Relaxed structures from a DFT study of perovskite SrTiO3 with 1 Na for Sr and 1 F for O in 4 formula units; lowest arrangement found, stress-free

They can include metastable forms, forms that only their symmetry keeps from distorting, and reference structures, such as a clean host or a free molecule. Many lattices were held, and may come from another functional. Learned potentials proposed many of the starting structures, and made any amorphous part.

A crystal, started in the perovskite structure (1 F, 1 Na, 11 O, 3 Sr and 4 Ti atoms), loosely relaxed in PBEsol with the lattice free:
20
Lattice="3.8505 3.8767 -0.0039 3.8436 -3.8698 0.0004 0.0034 0.0044 -7.8749" pbc="T T T"
F 2.164 1.954 -7.858
Sr 3.834 -3.831 -7.808
Sr 3.828 0.027 -7.796
O 3.869 -1.888 -6.163
O 5.82 0.026 -5.974
O 1.894 0.063 -5.938
Ti 5.754 1.94 -5.764
Ti 5.717 -1.925 -5.739
O 3.832 1.979 -5.723
O 2.133 -1.904 -3.934
O 5.5 -1.861 -3.914
Sr 3.819 3.84 -3.87
Na 3.779 0.007 -3.825
Ti 5.706 -1.925 -2.069
O 3.831 1.885 -2.138
O 5.893 0.01 -1.882
O 1.82 0.052 -1.92
Ti 5.719 1.936 -1.86
O 3.871 -1.833 -1.675
O 5.563 1.979 -0.008

A crystal, started in the perovskite structure (NaSr3Ti4O11F), relaxed in PBEsol with the lattice free:
{"group": "Cm", "cell": {"a": 7.703, "b": 7.798, "c": 7.816, "beta": 90.18}, "sites": [["F", "2a", 0.3128, 0, 0.7487], ["Na", "2a", 0.0026, 0.5, 0.5009], ["O", "2a", 0.2157, 0.5, 0.7642], ["O", "2a", 0.2513, 0, 0.2583], ["O", "2a", 0.2697, 0.5, 0.2481], ["O", "4b", 0.0113, 0.2549, 0.2518], ["O", "4b", 0.0141, 0.2031, 0.7565], ["O", "4b", 0.2633, 0.2511, 0.5091], ["O", "4b", 0.2635, 0.2402, 0.9998], ["Sr", "2a", 0.0043, 0.5, 0.0302], ["Sr", "2a", 0.0085, 0, 0.5021], ["Sr", "2a", 0.0089, 0, 0.0211], ["Ti", "4b", 0.2466, 0.2634, 0.7629], ["Ti", "4b", 0.2581, 0.2498, 0.2716]]}

A crystal, started in the perovskite structure (NaSr3Ti4O11F), relaxed in r2SCAN+rVV10 with the lattice free:
{"group": "Cm", "cell": {"a": 7.707, "b": 7.805, "c": 7.817, "beta": 90.17}, "sites": [["F", "2a", 0.3108, 0, 0.7591], ["Na", "2a", 0.4977, 0, 0.5016], ["O", "2a", 0.215, 0.5, 0.7509], ["O", "2a", 0.2526, 0, 0.2501], ["O", "2a", 0.2695, 0.5, 0.258], ["O", "4b", 0.012, 0.2545, 0.2531], ["O", "4b", 0.0141, 0.204, 0.7572], ["O", "4b", 0.2628, 0.2502, 0.9998], ["O", "4b", 0.2653, 0.2395, 0.5095], ["Sr", "2a", 0.0066, 0.5, 0.0289], ["Sr", "2a", 0.0084, 0, 0.5024], ["Sr", "2a", 0.0087, 0, 0.0211], ["Ti", "4b", 0.2467, 0.2639, 0.7612], ["Ti", "4b", 0.2584, 0.2493, 0.2718]]}

A crystal, started in the perovskite structure (NaSr3Ti4O11F), relaxed in LDA with the lattice free:
{"group": "Cm", "cell": {"a": 7.627, "b": 7.72, "c": 7.724, "beta": 90.11}, "sites": [["F", "2a", 0.3116, 0, 0.7664], ["Na", "2a", 0.4964, 0, 0.5018], ["O", "2a", 0.2118, 0.5, 0.7461], ["O", "2a", 0.2508, 0, 0.2453], ["O", "2a", 0.2718, 0.5, 0.2616], ["O", "4b", 0.012, 0.2563, 0.2527], ["O", "4b", 0.0126, 0.2017, 0.7577], ["O", "4b", 0.2623, 0.2547, 0.0015], ["O", "4b", 0.2661, 0.2336, 0.5104], ["Sr", "2a", 0.0083, 0.5, 0.0291], ["Sr", "2a", 0.0087, 0, 0.0207], ["Sr", "2a", 0.0089, 0, 0.502], ["Ti", "4b", 0.2477, 0.2637, 0.76], ["Ti", "4b", 0.2591, 0.249, 0.2699]]}
